Relaxed structures: BaPbSO6

Films of BaPbSO6 with (110) faces were cut to different thicknesses. Each has the bulk's composition, and bare surfaces. Indices refer to the conventional cell of the ordered crystal (F-43m). The in-plane lattice was held at the bulk's, and all atoms relaxed.

BaPbSO6 (F-43m), relaxed in PBEsol (SIESTA):
{"group": "F-43m", "cell": {"a": 8.228}, "sites": [["Ba", "4c", 0.25, 0.25, 0.25], ["O", "24f", 0, 0, 0.2025], ["Pb", "4b", 0, 0, 0.5], ["S", "4a", 0, 0, 0]]}

The (110) surface of BaPbSO6 (F-43m), 5.9 Å film, relaxed in PBE (Quantum ESPRESSO) (doubtful: the cells may differ in a second way, such as a distortion that only some of them made, so their differences needn't come from the stated change):
18
Lattice="8.3041 0 0 0 5.8719 0 0 0 18.2792" pbc="T T F"
Ba 5.287 0 7.034
O 5.355 2.936 7.058
O 3.313 1.766 7.236
O 3.313 4.106 7.236
Pb 1.244 2.936 7.571
S 4.15 2.936 8.148
O 7.017 0 9.042
O 4.882 1.75 9.016
O 4.882 4.122 9.016
O 2.865 2.936 9.237
O 0.73 1.186 9.263
O 0.73 4.685 9.263
S 8.303 0 10.131
Pb 5.397 0 10.708
O 7.465 1.17 11.043
O 7.465 4.702 11.043
O 1.203 0 11.221
Ba 1.135 2.936 11.246

The (110) surface of BaPbSO6 (F-43m), 5.9 Å film, relaxed in PBEsol (SIESTA) (doubtful: the cells may differ in a second way, such as a distortion that only some of them made, so their differences needn't come from the stated change):
18
Lattice="8.2279 0 0 0 5.818 0 0 0 18.2792" pbc="T T F"
O 5.289 2.909 7.024
Ba 5.23 0 7.051
O 3.258 1.731 7.273
O 3.258 4.087 7.273
Pb 1.172 2.909 7.611
S 4.107 2.909 8.159
O 6.979 0 8.99
O 4.895 1.725 9.006
O 4.895 4.093 9.006
O 0.781 1.184 9.273
O 2.865 2.909 9.289
O 0.781 4.634 9.273
S 8.221 0 10.121
Pb 5.286 0 10.668
O 7.372 1.178 11.006
O 7.372 4.64 11.006
Ba 1.116 2.909 11.228
O 1.175 0 11.256

The (110) surface of BaPbSO6 (F-43m), 8.8 Å film, relaxed in PBE (Quantum ESPRESSO) (doubtful: the cell's symmetry or starting geometry may have kept it from a lower structure):
27
Lattice="8.3041 0 0 0 5.8719 0 0 0 21.2101" pbc="T T F"
O 4.141 1.78 6.636
O 4.141 4.092 6.636
O 5.926 2.936 7.596
Ba 5.982 0 7.694
S 4.178 2.936 7.737
O 2.544 2.936 7.908
Pb 8.303 2.936 7.891
O 4.307 1.765 8.94
O 4.307 4.107 8.94
O 8.244 1.206 9.372
O 8.244 4.666 9.372
O 1.581 0 10.605
Pb 4.037 0 10.605
O 6.612 0 10.605
S 8.247 0 10.605
Ba 2.134 2.936 10.605
O 8.244 1.206 11.838
O 8.244 4.666 11.838
O 4.307 1.765 12.27
O 4.307 4.107 12.27
O 2.544 2.936 13.302
Pb 8.303 2.936 13.319
Ba 5.982 0 13.516
S 4.178 2.936 13.473
O 5.926 2.936 13.614
O 4.141 1.78 14.574
O 4.141 4.092 14.574

The (110) surface of BaPbSO6 (F-43m), 8.8 Å film, relaxed in PBEsol (SIESTA) (doubtful: the cell's symmetry or starting geometry may have kept it from a lower structure):
27
Lattice="8.2279 0 0 0 5.818 0 0 0 21.2101" pbc="T T F"
O 4.095 1.741 6.689
O 4.095 4.077 6.689
O 5.894 2.909 7.606
Ba 5.97 0 7.818
Pb 0.054 2.909 7.837
S 4.154 2.909 7.784
O 2.503 2.909 7.973
O 4.301 1.753 8.996
O 4.301 4.065 8.996
O 8.137 1.209 9.368
O 8.137 4.609 9.368
O 1.56 0 10.605
Pb 3.919 0 10.605
O 6.504 0 10.605
S 8.148 0 10.605
Ba 2.064 2.909 10.605
O 8.137 1.209 11.842
O 8.137 4.609 11.842
O 4.301 1.753 12.215
O 4.301 4.065 12.215
O 2.503 2.909 13.237
Ba 5.97 0 13.392
Pb 0.054 2.909 13.373
S 4.154 2.909 13.426
O 5.894 2.909 13.604
O 4.095 1.741 14.522
O 4.095 4.077 14.522
